Relaxed surfaces of Ta33Zn7 (P21/m)

Miller indices refer to the conventional cell with roughly a = 4.5 Å, b = 3.4 Å, c = 90.4 Å, beta = 90.3°. A slab's termination, or an adsorbate's site, needn't be the most stable one. Unless it was free, the lattice is the bulk crystal's, which may come from another functional.

A (001) slab (66 Ta and 14 Zn atoms), relaxed in r2SCAN:
80
Lattice="3.3818 0 0 0 4.5473 0 0 0 103.4191" pbc="T T F"
Zn 0.845 4.487 7.547
Zn 2.536 2.213 7.555
Ta 0.845 2.213 9.576
Ta 2.536 4.487 9.566
Zn 2.536 2.214 11.745
Zn 0.845 4.488 11.744
Ta 0.845 2.214 13.947
Ta 2.536 4.488 13.946
Ta 0.845 4.489 16.224
Ta 2.536 2.215 16.254
Ta 0.845 2.217 18.611
Ta 2.536 4.49 18.561
Ta 2.536 2.218 20.908
Ta 0.845 4.492 20.909
Ta 0.845 2.222 23.128
Zn 2.536 4.495 23.132
Ta 2.536 2.225 25.349
Ta 0.845 4.498 25.355
Ta 0.845 2.227 27.636
Ta 2.536 4.501 27.704
Ta 2.536 2.23 29.987
Ta 0.845 4.504 30.054
Ta 0.845 2.233 32.338
Ta 2.536 4.506 32.342
Zn 2.536 2.238 34.561
Ta 0.845 4.511 34.56
Ta 0.845 2.242 36.785
Ta 2.536 4.516 36.78
Ta 2.536 2.246 39.135
Ta 0.845 4.52 39.067
Ta 2.536 4.524 41.418
Ta 0.845 2.25 41.483
Ta 2.536 2.254 43.772
Ta 0.845 4.528 43.771
Ta 0.845 2.26 45.99
Zn 2.536 4.534 45.995
Ta 2.536 2.266 48.213
Ta 0.845 4.54 48.217
Ta 0.845 2.271 50.523
Ta 2.536 4.545 50.548
Ta 0.845 0.003 52.872
Ta 2.536 2.276 52.896
Ta 2.536 0.008 55.202
Ta 0.845 2.281 55.206
Zn 0.845 0.014 57.424
Ta 2.536 2.287 57.429
Ta 2.536 0.02 59.648
Ta 0.845 2.294 59.647
Ta 2.536 2.297 61.936
Ta 0.845 0.024 62.001
Ta 0.845 2.301 64.284
Ta 2.536 0.028 64.352
Ta 0.845 0.031 66.639
Ta 2.536 2.305 66.634
Ta 2.536 0.036 68.859
Zn 0.845 2.31 68.858
Ta 0.845 0.041 71.077
Ta 2.536 2.314 71.081
Ta 2.536 0.044 73.365
Ta 0.845 2.318 73.432
Ta 0.845 0.047 75.715
Ta 2.536 2.321 75.783
Ta 2.536 0.049 78.064
Ta 0.845 2.323 78.07
Zn 0.845 0.052 80.287
Ta 2.536 2.326 80.292
Ta 2.536 0.055 82.51
Ta 0.845 2.329 82.512
Ta 2.536 2.331 84.808
Ta 0.845 0.057 84.858
Ta 2.536 0.058 87.196
Ta 0.845 2.332 87.165
Ta 0.845 0.059 89.473
Ta 2.536 2.333 89.472
Zn 2.536 0.06 91.676
Zn 0.845 2.333 91.674
Ta 2.536 2.334 93.843
Ta 0.845 0.06 93.853
Zn 2.536 0.06 95.872
Zn 0.845 2.334 95.864
